Computed properties of Ti2Nb2Ru (I4/mmm)

This crystal was derived from Ti2Mo2Ru (I4/mmm; itself a constructed crystal) by replacing Mo by Nb.

How was it computed?
Structure relaxed by r2SCAN in our DFT code. Also run on that structure: RPA@r2SCAN (VASP). Relaxed separately: the hybrid HSE06 (our DFT code) and PBEsol (our DFT code).

Computing times, on virtual CPUs of a shared AMD EPYC server
Method | k-points | One run
r2SCAN (our DFT code) | 12×12×12 | 48 s on 1 CPU
PBEsol (our DFT code) | 12×12×12 | 43 s on 1 CPU
SCAN (VASP) | 12×12×12 | not given
mBEEF (VASP) | 12×12×12 | not given
HSE06 (our DFT code) | 10×10×10 | 37 s on 8 CPUs
RPA@r2SCAN (VASP) | n/a | not given
One run is the wall time to compute the 5-atom cell from scratch, at fixed geometry with those k-points, plus any analysis of its bands, orbitals and charges, which differs between methods. The RPA's time for a cell covers about twenty starts of its program, on the primitive cell and several k-meshes, which count as one run.

The RPA's numerical error is about 5 meV per atom in a crystal with a clear gap and 15 in one without, or at times three times that, so it doesn't resolve smaller differences. HSE06 tends to make a metal's bands too wide and its moments too large, so a GGA is often nearer to measurement. The density of states is a broadened average over interpolated bands, and can be 20% or more from the value at the Fermi level itself.

Where are the atoms?
The crystal is tetragonal (I4/mmm). Its primitive cell in fractional coordinates:
a, b, c = 3.161, 3.161, 8.431 Å; α, β, γ = 100.81°, 79.19°, 90°
Ti 0.4081 0.5919 0.1837
Ti 0.5919 0.4081 0.8163
Nb 0.1998 0.8002 0.6005
Nb 0.8002 0.1998 0.3995
Ru 0 0 0

What is known of its stability?
At 0 K, r2SCAN finds no imaginary vibration at the zone centre, though the machine-learned potential PET-OMat-S finds almost no stiffness against one strain.

What does the calculation predict?
Property | Method and value
Formation energy (eV/atom) | r2SCAN gives −0.297, HSE06 gives −0.329, PBEsol gives −0.277, RPA@r2SCAN gives −0.251
Volume per atom (Å³) | r2SCAN gives 16.24, HSE06 gives 16.12, PBEsol gives 15.82
Bulk modulus (GPa) | PBEsol gives 179
Density of states at E_F (states/eV per atom) | r2SCAN gives 1.01, HSE06 gives 0.83, PBEsol gives 1.01
Shear modulus (GPa) | PBEsol gives 61
Debye temperature from elasticity (K) | PBEsol gives 368
Highest phonon at Γ (cm⁻¹) | r2SCAN gives 315, HSE06 gives 336, PBEsol gives 314

It has no band gap in r2SCAN, and the states at the Fermi level are mainly Nb d and Ti d. It has none in HSE06 either.